Relaxed structures: AuAgF5

In AuAgF5, every F atom was replaced by Cl or Br. Each began in the structure of AuAgF5, and the atoms and the lattice relaxed within its symmetry.

AuAgF5 (P-1), relaxed in PBEsol (VASP):
{"group": "P-1", "cell": {"a": 4.023, "b": 4.899, "c": 5.909, "alpha": 92.68, "beta": 100.54, "gamma": 107.22}, "sites": [["Ag", "1a", 0, 0, 0], ["Au", "1g", 0, 0.5, 0.5], ["F", "1d", 0.5, 0, 0], ["F", "2i", 0.1248, 0.3962, 0.8092], ["F", "2i", 0.206, 0.2307, 0.3724]]}

AuAgCl5 (C2/m), relaxed in PBEsol (VASP) (doubtful: the cells may differ in a second way, such as a distortion that only some of them made, so their differences needn't come from the stated change):
{"group": "C2/m", "cell": {"a": 11.69, "b": 4.808, "c": 7.43, "beta": 111.02}, "sites": [["Ag", "2a", 0, 0, 0], ["Au", "2c", 0, 0, 0.5], ["Cl", "2b", 0, 0.5, 0], ["Cl", "4i", 0.1371, 0, 0.3458], ["Cl", "4i", 0.1597, 0, 0.7885]]}

AuAgCl5 (C2/m), relaxed in vdW-DF-cx (SIESTA) (doubtful: it relaxed to a cell whose proportions differ from the given one's by over 8%):
{"group": "C2/m", "cell": {"a": 10.927, "b": 4.886, "c": 7.476, "beta": 110.26}, "sites": [["Ag", "2a", 0, 0, 0], ["Au", "2c", 0, 0, 0.5], ["Cl", "2b", 0, 0.5, 0], ["Cl", "4i", 0.1556, 0, 0.3511], ["Cl", "4i", 0.1686, 0, 0.7963]]}

AuAgBr5 (C2/m), unstable to distortion according to a learned potential, relaxed in PBEsol (VASP) (doubtful: the cells may differ in a second way, such as a distortion that only some of them made, so their differences needn't come from the stated change):
{"group": "C2/m", "cell": {"a": 11.887, "b": 5.163, "c": 7.725, "beta": 111.19}, "sites": [["Ag", "2a", 0, 0, 0], ["Au", "2c", 0, 0, 0.5], ["Br", "2b", 0, 0.5, 0], ["Br", "4i", 0.1451, 0, 0.3451], ["Br", "4i", 0.1692, 0, 0.796]]}

AuAgBr5 (C2/m), unstable to distortion according to a learned potential, relaxed in vdW-DF-cx (SIESTA) (doubtful: it relaxed to a cell whose proportions differ from the given one's by over 8%):
{"group": "C2/m", "cell": {"a": 11.289, "b": 5.256, "c": 7.762, "beta": 110.62}, "sites": [["Ag", "2a", 0, 0, 0], ["Au", "2c", 0, 0, 0.5], ["Br", "2b", 0, 0.5, 0], ["Br", "4i", 0.1616, 0, 0.3494], ["Br", "4i", 0.1765, 0, 0.8067]]}
